Relaxed structures from a DFT study of F on O's site in HfZrO4 (P21)

They can include metastable forms and reference structures, such as a clean host or a free molecule. Learned potentials proposed many of the starting structures, and made any amorphous part.

A periodic cell (FHf32O127Zr32, charge +1), relaxed in r2SCAN:
192
Lattice="10.1016 -10.1551 -0.0009 -10.1016 -10.1551 0.0009 -10.097 0 -10.5312" pbc="T T T"
Hf -13.974 -15.235 -10.369
Hf -8.925 -15.227 -10.364
Hf -19.069 -10.191 -10.445
Hf -13.97 -10.153 -10.35
Hf -8.92 -10.154 -10.358
Hf -3.868 -10.152 -10.357
Hf -13.979 -5.075 -10.357
Hf -8.923 -5.075 -10.362
O -7.909 -17.056 -9.802
O -7.89 -11.953 -9.825
O -2.841 -11.954 -9.825
O -12.935 -11.949 -9.831
O -12.948 -6.881 -9.826
O -7.888 -6.867 -9.827
O -2.84 -6.877 -9.834
O -7.879 -1.753 -9.812
O -10.198 -19.024 -9.336
O -10.29 -13.951 -9.329
O -5.243 -13.958 -9.323
O -15.382 -8.895 -9.285
O -10.29 -8.879 -9.33
O -5.232 -8.881 -9.327
O -10.286 -3.796 -9.328
O -5.236 -3.809 -9.337
O -10.299 -16.477 -9.121
O -5.229 -16.5 -9.127
O -15.306 -11.434 -9.107
O -10.271 -11.416 -9.122
O -5.218 -11.419 -9.121
O -0.162 -11.408 -9.135
O -10.277 -6.339 -9.125
O -5.22 -6.344 -9.124
F -7.919 -19.627 -8.578
O -12.991 -14.529 -8.614
O -7.95 -14.545 -8.599
O -2.886 -14.527 -8.608
O -13 -9.446 -8.598
O -7.932 -9.443 -8.609
O -2.859 -9.432 -8.616
O -7.93 -4.354 -8.612
Zr -13.939 -12.708 -8.07
Zr -8.909 -12.684 -8.06
Zr -3.859 -12.685 -8.056
Zr -13.955 -7.595 -8.062
Zr -8.909 -7.603 -8.061
Zr -3.855 -7.604 -8.063
Zr -8.903 -2.531 -8.059
Zr -8.97 -17.666 -8.03
Zr -11.291 -15.197 -7.721
Zr -6.231 -15.223 -7.73
Zr -16.202 -10.185 -7.659
Zr -11.275 -10.143 -7.729
Zr -6.224 -10.146 -7.728
Zr -1.174 -10.148 -7.731
Zr -11.275 -5.063 -7.726
Zr -6.226 -5.068 -7.734
O -7.211 -17.081 -7.191
O -12.246 -11.991 -7.187
O -7.197 -11.988 -7.187
O -2.143 -11.978 -7.188
O -12.254 -6.905 -7.182
O -7.2 -6.904 -7.182
O -2.145 -6.901 -7.184
O -7.194 -1.807 -7.18
O -9.916 -13.953 -6.66
O -4.863 -13.963 -6.667
O -9.909 -8.878 -6.67
O -4.855 -8.882 -6.665
O 0.21 -8.873 -6.691
O -9.913 -3.799 -6.666
O -4.866 -3.799 -6.668
O -14.922 -8.885 -6.632
O -9.899 -16.485 -6.47
O -4.86 -16.5 -6.464
O -14.938 -11.412 -6.46
O -9.894 -11.414 -6.463
O -4.845 -11.421 -6.456
O 0.21 -11.414 -6.467
O -9.9 -6.338 -6.459
O -4.847 -6.34 -6.462
O -7.245 -14.492 -5.966
O -2.198 -14.484 -5.964
O -12.281 -9.421 -5.954
O -7.242 -9.412 -5.96
O -2.185 -9.413 -5.962
O 2.865 -9.42 -6.006
O -7.251 -4.329 -5.965
O -2.205 -4.324 -5.966
Hf -6.221 -17.766 -5.428
Hf -11.263 -12.682 -5.43
Hf -6.214 -12.691 -5.432
Hf -1.165 -12.689 -5.432
Hf -11.265 -7.612 -5.432
Hf -6.215 -7.615 -5.43
Hf -1.178 -7.615 -5.426
Hf -6.226 -2.551 -5.422
Hf -8.917 -15.222 -5.087
Hf -3.872 -15.229 -5.093
Hf -8.917 -10.151 -5.093
Hf -3.871 -10.152 -5.088
Hf 1.188 -10.154 -5.093
Hf -13.951 -10.142 -5.064
Hf -8.925 -5.073 -5.089
Hf -3.876 -5.076 -5.088
O -2.845 -17.031 -4.562
O -7.891 -11.955 -4.562
O 2.21 -11.95 -4.562
O -2.841 -11.949 -4.561
O -7.891 -6.873 -4.556
O -2.843 -6.875 -4.559
O 2.206 -6.874 -4.57
O -2.837 -1.786 -4.555
O -5.24 -13.956 -4.065
O -0.192 -13.957 -4.062
O -10.289 -8.881 -4.069
O -5.24 -8.88 -4.055
O -0.184 -8.882 -4.075
O 4.855 -8.877 -4.058
O -5.243 -3.806 -4.062
O -0.191 -3.804 -4.066
O -5.232 -16.494 -3.863
O -0.175 -16.499 -3.857
O -10.272 -11.423 -3.86
O -0.169 -11.417 -3.863
O 4.879 -11.422 -3.861
O -5.226 -6.344 -3.854
O -0.175 -6.342 -3.865
O -5.226 -11.415 -3.848
O 2.173 -9.443 -3.357
O -2.892 -19.592 -3.331
O -7.939 -14.523 -3.345
O -2.891 -14.529 -3.339
O 2.164 -14.525 -3.339
O -7.937 -9.449 -3.327
O -2.889 -9.443 -3.337
O -2.889 -4.37 -3.341
Zr -3.873 -17.75 -2.793
Zr -8.909 -12.693 -2.805
Zr -3.861 -12.686 -2.795
Zr 1.188 -12.686 -2.793
Zr -8.912 -7.606 -2.798
Zr -3.867 -7.607 -2.786
Zr 1.189 -7.608 -2.798
Zr -3.868 -2.536 -2.791
Zr -6.23 -15.221 -2.465
Zr -1.181 -15.226 -2.462
Zr -11.293 -10.153 -2.484
Zr -6.23 -10.146 -2.454
Zr -1.179 -10.148 -2.467
Zr 3.876 -10.146 -2.463
Zr -6.23 -5.071 -2.459
Zr -1.181 -5.073 -2.467
O -2.154 -17.069 -1.916
O -7.219 -11.972 -1.905
O -2.151 -11.985 -1.923
O 2.9 -11.987 -1.919
O -7.208 -6.91 -1.903
O -2.154 -6.909 -1.918
O 2.896 -6.905 -1.921
O -2.158 -1.834 -1.921
O -4.87 -13.959 -1.403
O 0.188 -13.967 -1.4
O -9.925 -8.9 -1.422
O -4.878 -8.881 -1.376
O 0.183 -8.884 -1.407
O 5.243 -8.883 -1.398
O -4.869 -3.806 -1.397
O 0.181 -3.808 -1.405
O -4.856 -16.496 -1.2
O 0.198 -16.511 -1.187
O -9.913 -11.432 -1.208
O -4.857 -11.42 -1.183
O 0.203 -11.422 -1.198
O 5.252 -11.418 -1.193
O -4.853 -6.343 -1.193
O 0.2 -6.345 -1.198
O -2.201 -14.488 -0.699
O 2.852 -14.497 -0.69
O -2.203 -9.415 -0.695
O 2.852 -9.411 -0.702
O 7.922 -9.427 -0.689
O -2.203 -4.339 -0.695
O 2.845 -4.322 -0.704
O -7.268 -9.411 -0.649
Hf -1.177 -17.78 -0.169
Hf -6.223 -12.693 -0.16
Hf -1.165 -12.69 -0.17
Hf 3.883 -12.691 -0.165
Hf -6.225 -7.606 -0.156
Hf -1.17 -7.616 -0.17
Hf 3.88 -7.617 -0.166
Hf -1.191 -2.555 -0.169

A periodic cell (FHf32O127Zr32, charge -1), relaxed in r2SCAN:
192
Lattice="10.1016 -10.1551 -0.0009 -10.1016 -10.1551 0.0009 -10.097 0 -10.5312" pbc="T T T"
Hf -13.968 -15.234 -10.364
Hf -8.928 -15.172 -10.377
Hf -3.853 -10.156 -10.353
Hf -13.975 -10.142 -10.363
Hf -8.92 -10.136 -10.365
Hf -19.038 -10.235 -10.324
Hf -13.978 -5.083 -10.346
Hf -8.912 -5.055 -10.342
O -2.911 -11.995 -9.872
O -7.879 -1.816 -9.894
O -7.905 -16.911 -9.835
O -12.941 -11.945 -9.827
O -7.893 -11.938 -9.837
O -12.947 -6.874 -9.831
O -7.89 -6.874 -9.836
O -2.835 -6.872 -9.842
O -15.299 -8.884 -9.36
O -10.177 -18.991 -9.306
O -5.255 -13.96 -9.334
O -10.301 -13.915 -9.327
O -0.346 -11.451 -9.253
O -10.288 -8.865 -9.339
O -5.226 -8.88 -9.334
O -10.287 -3.8 -9.331
O -5.229 -3.808 -9.341
O -15.324 -11.438 -9.15
O -5.238 -16.505 -9.105
O -10.315 -16.434 -9.138
O -10.272 -11.394 -9.13
O -5.235 -11.41 -9.125
O -10.272 -6.333 -9.127
O -5.215 -6.345 -9.123
F -7.659 -19.135 -8.769
O -12.996 -14.512 -8.612
O -7.955 -14.493 -8.6
O -2.886 -14.524 -8.608
O -12.976 -9.453 -8.609
O -7.936 -9.439 -8.612
O -2.837 -9.431 -8.633
O -7.911 -4.366 -8.63
Zr -13.969 -12.68 -8.064
Zr -8.911 -12.654 -8.061
Zr -3.847 -12.677 -8.07
Zr -13.982 -7.635 -8.057
Zr -8.91 -7.597 -8.069
Zr -3.837 -7.612 -8.068
Zr -8.92 -2.41 -8.087
Zr -8.973 -17.59 -8.044
Zr -11.303 -15.161 -7.72
Zr -6.232 -15.199 -7.735
Zr -16.413 -10.305 -7.703
Zr -11.277 -10.132 -7.735
Zr -6.223 -10.134 -7.735
Zr -1.076 -10.141 -7.748
Zr -6.238 -5.053 -7.731
Zr -11.258 -5.042 -7.735
O -7.241 -16.993 -7.161
O -12.246 -11.988 -7.194
O -7.201 -11.965 -7.188
O -2.155 -11.983 -7.198
O -12.258 -6.905 -7.194
O -7.196 -6.913 -7.198
O -2.141 -6.877 -7.192
O -7.1 -2.018 -7.191
O -9.916 -13.924 -6.665
O -4.865 -13.95 -6.67
O -14.985 -8.887 -6.658
O -9.914 -8.867 -6.674
O -4.855 -8.88 -6.678
O 0.242 -8.818 -6.673
O -4.835 -3.816 -6.655
O -9.908 -3.784 -6.646
O -4.863 -16.493 -6.465
O -9.917 -16.44 -6.467
O -14.947 -11.422 -6.47
O -9.902 -11.397 -6.464
O -4.846 -11.406 -6.466
O -4.838 -6.351 -6.456
O -9.898 -6.329 -6.469
O 0.149 -11.411 -6.425
O -7.251 -14.456 -5.963
O -2.202 -14.491 -5.97
O -12.302 -9.405 -5.967
O -7.245 -9.402 -5.966
O -2.174 -9.386 -5.98
O 2.839 -9.423 -6.004
O -2.195 -4.32 -5.956
O -7.211 -4.4 -5.925
Hf -6.222 -17.774 -5.462
Hf -11.277 -7.597 -5.45
Hf -11.27 -12.669 -5.427
Hf -6.214 -12.669 -5.438
Hf -1.18 -12.697 -5.433
Hf -6.219 -7.601 -5.438
Hf -1.176 -7.6 -5.438
Hf -6.208 -2.574 -5.416
Hf -8.911 -15.204 -5.086
Hf -3.88 -15.226 -5.103
Hf -13.99 -10.134 -5.106
Hf -8.922 -10.134 -5.099
Hf -3.855 -10.133 -5.113
Hf 1.169 -10.14 -5.104
Hf -8.929 -5.061 -5.098
Hf -3.873 -5.078 -5.094
O -2.847 -17.02 -4.566
O 2.202 -11.951 -4.589
O -7.896 -11.935 -4.57
O -2.85 -11.935 -4.568
O -7.9 -6.877 -4.565
O -2.842 -6.871 -4.562
O 2.204 -6.867 -4.569
O -2.85 -1.782 -4.571
O -5.244 -13.947 -4.071
O -0.196 -13.947 -4.053
O -10.296 -8.868 -4.078
O -5.238 -8.872 -4.08
O -0.196 -8.867 -4.071
O 4.845 -8.873 -4.065
O -0.185 -3.788 -4.068
O -5.229 -3.813 -4.045
O -5.228 -16.493 -3.868
O -0.183 -16.485 -3.865
O -10.281 -11.406 -3.871
O -5.227 -11.405 -3.871
O -0.173 -11.408 -3.851
O 4.874 -11.415 -3.865
O -0.173 -6.331 -3.865
O -5.226 -6.34 -3.849
O -2.892 -14.514 -3.351
O 2.161 -9.441 -3.358
O -2.895 -19.586 -3.349
O -7.939 -14.518 -3.342
O 2.163 -14.512 -3.339
O -7.946 -9.438 -3.339
O -2.889 -9.439 -3.348
O -2.878 -4.359 -3.345
Zr -3.865 -17.753 -2.801
Zr -8.914 -12.669 -2.802
Zr -3.867 -12.667 -2.806
Zr 1.19 -12.668 -2.804
Zr -8.923 -7.596 -2.795
Zr -3.875 -7.61 -2.787
Zr 1.192 -7.596 -2.801
Zr -3.863 -2.522 -2.799
Zr -6.229 -15.223 -2.474
Zr -1.184 -15.21 -2.469
Zr -11.278 -10.126 -2.478
Zr -6.239 -10.141 -2.468
Zr -1.178 -10.133 -2.469
Zr 3.875 -10.132 -2.469
Zr -6.235 -5.07 -2.452
Zr -1.177 -5.065 -2.466
O -2.156 -17.054 -1.92
O -7.185 -11.994 -1.95
O -2.157 -11.971 -1.928
O 2.896 -11.966 -1.929
O -7.214 -6.91 -1.913
O -2.155 -6.908 -1.929
O 2.905 -6.911 -1.929
O -2.154 -1.816 -1.936
O -4.859 -13.96 -1.416
O 0.176 -13.936 -1.409
O -9.942 -8.859 -1.418
O -4.889 -8.879 -1.418
O 0.186 -8.87 -1.409
O 5.243 -8.874 -1.404
O -4.866 -3.8 -1.401
O 0.181 -3.791 -1.407
O -4.851 -16.491 -1.201
O 0.193 -16.474 -1.195
O -9.886 -11.405 -1.231
O -4.842 -11.415 -1.212
O 0.198 -11.404 -1.197
O 5.245 -11.406 -1.21
O -4.873 -6.347 -1.175
O 0.201 -6.332 -1.199
O -2.2 -14.476 -0.7
O 2.842 -14.449 -0.713
O -7.271 -9.428 -0.678
O -2.202 -9.398 -0.706
O 2.855 -9.402 -0.704
O 7.916 -9.41 -0.699
O -2.208 -4.358 -0.705
O 2.861 -4.344 -0.718
Hf -1.157 -17.771 -0.179
Hf -6.199 -12.707 -0.191
Hf -1.178 -12.668 -0.175
Hf 3.888 -12.674 -0.172
Hf -1.173 -7.597 -0.168
Hf 3.888 -7.609 -0.167
Hf -1.189 -2.542 -0.185
Hf -6.255 -7.623 -0.132

A periodic cell (FHf16O63Zr16, charge +1), relaxed in HSE06:
96
Lattice="-0.0046 0 10.5321 10.0993 0 5.2652 -0.0023 10.1551 5.266" pbc="T T T"
F 2.192 0.692 1.951
Zr 1.117 2.646 2.498
O 2.863 3.242 3.337
O 0.2 1.285 3.827
O 5.277 1.272 3.889
O 0.169 6.357 3.852
O 0.183 3.828 4.047
O 2.872 0.729 4.518
O 2.847 5.822 4.55
O 7.942 0.71 4.571
Hf 3.87 2.539 5.106
Hf 1.185 -0.001 5.434
Hf 1.173 5.091 5.443
Hf 6.252 0.011 5.469
O 2.187 3.282 5.97
O 7.233 3.265 5.967
O 2.193 8.393 5.982
O 4.862 1.273 6.491
O 10 1.287 6.463
O 4.861 6.345 6.464
O 4.866 3.812 6.68
O 2.182 0.73 7.181
O 7.246 0.743 7.191
O 2.175 5.815 7.181
O 7.213 5.795 7.177
Zr 1.176 2.55 7.723
Zr 6.228 2.556 7.738
Zr 1.187 7.623 7.733
Zr 6.248 7.6 7.717
Zr 3.866 0.004 8.072
Zr 8.925 0.005 8.066
Zr 3.864 5.084 8.06
Zr 8.898 5.106 8.062
Zr 3.997 10.117 8.139
O 2.862 3.265 8.617
O 7.927 3.269 8.607
O 7.926 8.326 8.598
O 2.885 8.358 8.609
O 0.166 1.261 9.083
O 5.221 1.276 9.138
O 0.178 6.351 9.111
O 5.222 6.358 9.114
O 0.176 3.803 9.325
O 5.231 3.819 9.319
O 0.194 8.898 9.313
O 5.249 8.899 9.329
O 7.913 0.738 9.825
O 2.853 5.816 9.824
O 7.895 5.819 9.819
O 2.837 0.74 9.861
Hf 8.907 2.541 10.363
Hf 3.861 2.551 10.364
Hf 3.866 7.607 10.37
Hf 8.901 7.609 10.363
Hf 6.221 0.003 10.7
Hf 1.166 5.08 10.686
Hf 6.212 5.082 10.701
O 7.228 3.271 11.239
O 2.192 8.351 11.24
O 7.234 8.353 11.246
O 2.168 3.249 11.262
O 9.912 1.273 11.72
O 4.85 6.351 11.742
O 9.907 6.362 11.74
O 4.814 1.263 11.782
O 4.858 3.812 11.939
O 9.911 3.817 11.939
O 9.927 8.906 11.934
O 4.872 8.892 11.958
O 7.197 0.73 12.457
O 2.154 5.78 12.454
O 7.214 5.795 12.452
Zr 6.227 2.561 12.998
Zr 1.177 7.609 12.985
Zr 6.229 7.614 13.01
Zr 8.89 0 13.298
Zr 3.855 5.082 13.329
Zr 8.907 5.085 13.331
O 7.917 3.258 13.878
O 7.927 8.349 13.866
O 2.853 8.351 13.882
O 5.215 6.349 14.38
O 5.212 3.809 14.583
O 0.166 8.882 14.569
O 5.224 8.889 14.6
O 7.897 5.824 15.082
Hf 8.91 2.53 15.623
Hf 3.86 7.615 15.631
Hf 8.921 7.622 15.618
Hf 1.119 10.118 15.871
Hf 6.218 5.07 15.951
O 7.247 8.365 16.501
O 9.905 6.357 16.996
O 9.889 3.834 17.209
O 4.882 8.88 17.222
O 9.925 8.893 17.203

A periodic cell (FHf16O63Zr16, charge -1), relaxed in HSE06:
96
Lattice="-0.0046 0 10.5321 10.0993 0 5.2652 -0.0023 10.1551 5.266" pbc="T T T"
Zr 1.12 2.72 2.486
O 2.846 3.308 3.368
O 0.239 1.342 3.85
O 5.22 1.26 3.859
O 0.175 6.381 3.856
O 0.174 3.868 4.056
O 2.85 0.717 4.522
O 2.869 5.817 4.547
O 7.922 0.732 4.562
Hf 3.877 2.526 5.083
Hf 1.165 0.013 5.424
Hf 6.229 0.003 5.439
Hf 1.2 5.109 5.474
O 2.195 8.301 5.897
O 2.19 3.266 5.97
O 7.244 3.268 5.965
O 4.859 1.266 6.471
O 10.02 1.318 6.502
O 4.872 6.339 6.467
O 4.88 3.8 6.692
O 2.169 0.719 7.177
O 7.267 0.731 7.161
O 2.206 5.79 7.18
O 7.217 5.811 7.179
Zr 1.178 2.546 7.737
Zr 6.247 2.522 7.734
Zr 6.218 7.624 7.726
Zr 1.175 7.759 7.704
Zr 9.028 0.02 8.044
Zr 3.858 0.005 8.072
Zr 3.86 5.079 8.074
Zr 8.897 5.131 8.074
Zr 3.794 10.003 8.099
O 2.874 3.238 8.61
O 7.931 3.275 8.599
O 2.98 8.175 8.614
O 7.928 8.331 8.588
O 0.156 1.297 9.102
O 5.219 1.263 9.1
O 5.256 6.333 9.128
O 0.177 6.386 9.135
O 0.184 3.834 9.325
O 5.237 8.89 9.309
O 5.226 3.786 9.353
O 0.129 8.906 9.357
O 7.93 0.766 9.802
O 7.9 5.786 9.827
O 2.839 0.714 9.854
O 2.889 5.779 9.851
Hf 8.9 7.611 10.344
Hf 3.841 2.528 10.392
Hf 8.917 2.558 10.36
Hf 3.892 7.585 10.386
Hf 6.244 0.013 10.68
Hf 1.162 5.139 10.679
Hf 6.217 5.055 10.711
O 7.243 3.269 11.244
O 2.174 3.38 11.236
O 7.161 8.304 11.19
O 2.182 8.352 11.208
O 4.917 1.266 11.701
O 9.911 1.287 11.725
O 9.917 6.357 11.741
O 4.861 6.326 11.756
O 9.722 8.856 11.817
O 9.925 3.822 11.948
O 4.857 8.895 11.948
O 4.864 3.792 11.971
F 2.459 1.189 12.312
O 7.242 0.715 12.449
O 2.155 5.823 12.463
O 7.231 5.795 12.455
Zr 6.216 2.506 13.007
Zr 1.177 7.646 12.997
Zr 6.249 7.629 12.99
Zr 8.93 0.014 13.326
Zr 3.856 5.086 13.328
Zr 8.938 5.11 13.33
O 2.893 8.33 13.848
O 7.921 3.259 13.877
O 7.92 8.344 13.86
O 5.237 6.342 14.377
O 5.22 3.805 14.596
O 0.196 8.909 14.573
O 5.245 8.89 14.58
O 7.901 5.813 15.09
Hf 8.927 2.538 15.61
Hf 3.898 7.6 15.607
Hf 8.899 7.619 15.626
Hf 6.221 5.06 15.965
Hf 1.163 10.066 16.028
O 7.229 8.362 16.505
O 9.894 6.389 17.022
O 9.877 3.872 17.198
O 4.859 8.873 17.186
O 9.922 8.912 17.211

A periodic cell (FHf16O63Zr16, net moment 1 μB), relaxed in HSE06:
96
Lattice="-0.0046 0 10.5321 10.0993 0 5.2652 -0.0023 10.1551 5.266" pbc="T T T"
F 2.169 0.713 1.945
Zr 1.119 2.635 2.506
O 2.853 3.278 3.338
O 0.16 1.288 3.813
O 0.175 6.354 3.848
O 5.301 1.284 3.921
O 0.18 3.825 4.058
O 2.789 0.826 4.542
O 7.938 0.696 4.571
O 2.847 5.83 4.555
Hf 3.855 2.541 5.099
Hf 1.18 0.01 5.434
Hf 6.213 0.003 5.446
Hf 1.175 5.095 5.445
O 2.191 3.306 5.99
O 7.234 3.265 5.966
O 2.192 8.388 5.987
O 4.837 1.274 6.494
O 9.987 1.286 6.457
O 4.852 6.332 6.466
O 4.872 3.808 6.687
O 2.165 0.73 7.203
O 7.232 0.739 7.178
O 2.17 5.815 7.191
O 7.218 5.793 7.174
Zr 1.172 2.549 7.728
Zr 6.222 2.546 7.735
Zr 1.177 7.622 7.729
Zr 6.229 7.614 7.708
Zr 3.863 0.008 8.064
Zr 8.91 0.004 8.056
Zr 3.862 5.075 8.066
Zr 8.895 5.111 8.065
Zr 3.98 10.067 8.184
O 2.86 3.258 8.624
O 7.918 3.276 8.606
O 2.885 8.314 8.626
O 7.962 8.307 8.581
O 0.165 1.257 9.085
O 5.21 1.274 9.125
O 0.179 6.343 9.112
O 5.221 6.32 9.111
O 0.172 3.798 9.332
O 5.231 3.8 9.328
O 5.37 8.795 9.312
O 0.198 8.899 9.315
O 7.894 0.749 9.814
O 2.858 5.798 9.837
O 7.9 5.815 9.828
O 2.843 0.732 9.87
Hf 3.867 2.541 10.377
Hf 8.898 2.541 10.361
Hf 3.885 7.619 10.356
Hf 8.903 7.613 10.355
Hf 6.207 0.005 10.701
Hf 1.171 5.071 10.691
Hf 6.208 5.08 10.701
O 7.231 3.284 11.242
O 2.205 8.371 11.246
O 2.165 3.243 11.265
O 7.252 8.352 11.257
O 9.909 1.279 11.714
O 4.859 6.36 11.747
O 9.908 6.364 11.74
O 4.863 1.286 11.759
O 4.848 3.824 11.942
O 9.909 3.82 11.945
O 4.872 8.898 11.942
O 9.926 8.909 11.932
O 7.213 0.73 12.454
O 2.159 5.79 12.451
O 7.215 5.796 12.456
Zr 6.2 2.544 12.996
Zr 1.185 7.615 12.982
Zr 6.232 7.625 13
Zr 3.859 5.096 13.337
Zr 8.9 5.077 13.335
O 7.911 3.252 13.878
O 2.863 8.349 13.884
O 7.935 8.343 13.87
O 5.222 6.359 14.387
O 5.206 3.821 14.584
O 0.184 8.88 14.573
O 5.242 8.895 14.569
O 7.897 5.821 15.087
Hf 8.903 2.516 15.62
Hf 3.877 7.632 15.633
Hf 8.927 7.622 15.622
Hf 1.123 10.122 15.881
Hf 6.214 5.07 15.96
O 7.27 8.384 16.502
O 9.911 6.354 16.994
O 9.891 3.832 17.221
O 4.88 8.854 17.155
O 9.931 8.89 17.205
Zr 8.888 10.141 18.569

A periodic cell (FHf16O63Zr16, net moment 1 μB), relaxed in HSE06:
96
Lattice="-0.0046 0 10.5321 10.0993 0 5.2652 -0.0023 10.1551 5.266" pbc="T T T"
F 2.163 0.714 1.949
Zr 1.112 2.641 2.5
O 2.823 3.305 3.351
O 0.182 1.284 3.819
O 0.171 6.351 3.845
O 5.385 1.262 3.952
O 0.169 3.825 4.056
O 7.97 0.679 4.584
O 2.834 0.777 4.559
O 2.842 5.847 4.552
Hf 3.856 2.519 5.077
Hf 1.188 0.005 5.433
Hf 1.176 5.089 5.441
Hf 6.23 0.002 5.459
O 2.2 3.301 5.986
O 7.234 3.265 5.965
O 2.196 8.394 5.986
O 4.847 1.276 6.502
O 9.991 1.29 6.459
O 4.856 6.343 6.46
O 4.87 3.81 6.679
O 2.169 0.732 7.201
O 7.245 0.746 7.184
O 2.175 5.819 7.184
O 7.21 5.796 7.173
Zr 1.176 2.548 7.724
Zr 6.217 2.551 7.732
Zr 1.193 7.627 7.734
Zr 6.226 7.613 7.716
Zr 3.865 0.01 8.064
Zr 8.921 0.006 8.057
Zr 3.864 5.074 8.056
Zr 8.889 5.109 8.066
Zr 4.007 10.135 8.144
O 2.861 3.264 8.622
O 7.915 3.276 8.606
O 2.861 8.345 8.636
O 7.94 8.312 8.59
O 0.174 1.257 9.082
O 5.218 1.273 9.123
O 0.176 6.341 9.108
O 5.216 6.332 9.104
O 0.17 3.797 9.329
O 5.228 3.807 9.323
O 5.303 8.843 9.332
O 0.191 8.898 9.319
O 7.91 0.746 9.816
O 2.851 5.804 9.825
O 7.89 5.817 9.823
O 2.843 0.736 9.87
Hf 3.865 2.544 10.371
Hf 8.898 2.542 10.364
Hf 3.868 7.61 10.352
Hf 8.906 7.607 10.358
Hf 1.164 5.071 10.687
Hf 6.205 5.076 10.703
O 7.232 3.285 11.245
O 2.166 3.249 11.263
O 7.251 8.341 11.258
O 2.203 8.363 11.252
O 4.876 1.278 11.738
O 9.912 1.278 11.715
O 4.856 6.357 11.739
O 9.908 6.358 11.735
O 4.836 3.821 11.938
O 9.914 3.816 11.943
O 4.87 8.895 11.948
O 9.929 8.906 11.935
O 2.156 5.798 12.443
O 7.214 0.722 12.455
O 7.213 5.795 12.455
Zr 6.182 2.542 12.996
Zr 1.181 7.614 12.986
Zr 6.227 7.62 13
Zr 3.848 5.097 13.336
Zr 8.9 5.07 13.331
O 7.905 3.252 13.879
O 2.857 8.358 13.885
O 7.927 8.353 13.871
O 5.219 6.354 14.382
O 5.193 3.817 14.576
O 0.177 8.878 14.574
O 5.238 8.893 14.573
O 7.893 5.82 15.081
Hf 8.901 2.514 15.614
Hf 3.874 7.637 15.632
Hf 8.926 7.616 15.619
Hf 1.121 10.124 15.88
Hf 6.209 5.067 15.953
Hf 6.218 10.151 15.959
O 7.266 8.366 16.504
O 9.907 6.355 16.992
O 9.886 3.834 17.217
O 4.9 8.873 17.168
O 9.929 8.889 17.206
Zr 8.89 10.146 18.571

A periodic cell (FHf16O63Zr16, charge +1), relaxed in DD-RSH-CAM:
96
Lattice="-0.0046 0 10.5321 10.0993 0 5.2652 -0.0023 10.1551 5.266" pbc="T T T"
F 2.215 0.721 1.936
Zr 1.116 2.633 2.503
O 2.84 3.268 3.353
O 0.181 1.276 3.803
O 0.151 6.347 3.827
O 5.257 1.262 3.865
O 0.168 3.815 4.065
O 2.853 0.75 4.502
O 2.827 5.841 4.531
O 7.921 0.731 4.553
Hf 3.866 2.524 5.109
Hf 1.177 5.076 5.44
O 2.207 3.302 5.988
O 7.253 3.286 5.984
O 2.213 8.414 5.999
O 10.02 1.283 6.441
O 4.881 6.338 6.443
O 4.882 1.266 6.471
O 4.884 3.805 6.703
O 2.206 0.754 7.165
O 7.271 0.766 7.172
O 2.198 5.84 7.163
O 7.238 5.819 7.16
Zr 1.178 2.535 7.725
Zr 6.232 2.541 7.739
Zr 1.19 7.613 7.734
Zr 6.252 7.586 7.721
Zr 3.861 5.071 8.057
Zr 8.895 5.09 8.062
Zr 3.987 10.1 8.138
O 2.838 3.29 8.633
O 7.903 3.292 8.624
O 2.861 8.379 8.626
O 7.901 8.351 8.614
O 0.15 1.251 9.063
O 5.205 1.268 9.115
O 0.161 6.343 9.087
O 5.204 6.35 9.09
O 0.158 3.796 9.347
O 5.213 3.812 9.338
O 0.174 8.89 9.335
O 5.224 8.895 9.35
O 2.817 0.761 9.846
O 7.893 0.758 9.809
O 2.833 5.835 9.806
O 7.875 5.838 9.8
Hf 3.86 2.539 10.361
Hf 8.903 2.527 10.365
Hf 3.86 7.592 10.371
Hf 8.896 7.594 10.363
Hf 1.171 5.066 10.684
Hf 6.217 5.067 10.699
Hf 1.189 10.139 10.698
Hf 6.253 10.153 10.732
O 2.187 3.266 11.281
O 7.247 3.291 11.257
O 2.212 8.37 11.258
O 7.253 8.373 11.262
O 9.931 1.266 11.698
O 4.87 6.343 11.72
O 9.927 6.355 11.717
O 4.829 1.253 11.762
O 4.875 3.804 11.962
O 9.929 3.809 11.963
O 4.889 8.884 11.982
O 9.942 8.898 11.956
O 7.221 0.755 12.44
O 2.179 5.805 12.436
O 7.239 5.819 12.434
Zr 6.23 2.547 13.001
Zr 1.18 7.595 12.987
Zr 6.232 7.6 13.011
Zr 3.854 5.07 13.327
Zr 8.905 5.072 13.328
Zr 3.861 10.146 13.336
Zr 8.919 10.143 13.331
O 7.893 3.283 13.894
O 2.828 8.377 13.899
O 7.902 8.372 13.884
O 5.198 6.341 14.357
O 5.192 3.802 14.604
O 0.146 8.874 14.591
O 5.205 8.882 14.623
O 7.878 5.844 15.064
Hf 8.905 2.517 15.623
Hf 3.854 7.601 15.633
Hf 8.917 7.608 15.619
Hf 6.223 5.056 15.95
Hf 1.123 10.102 15.873
Hf 6.223 10.144 15.967
O 7.267 8.386 16.519
O 9.925 6.348 16.975
O 9.908 3.826 17.233
O 4.9 8.872 17.247
O 9.942 8.885 17.226
Zr 8.886 10.14 18.562
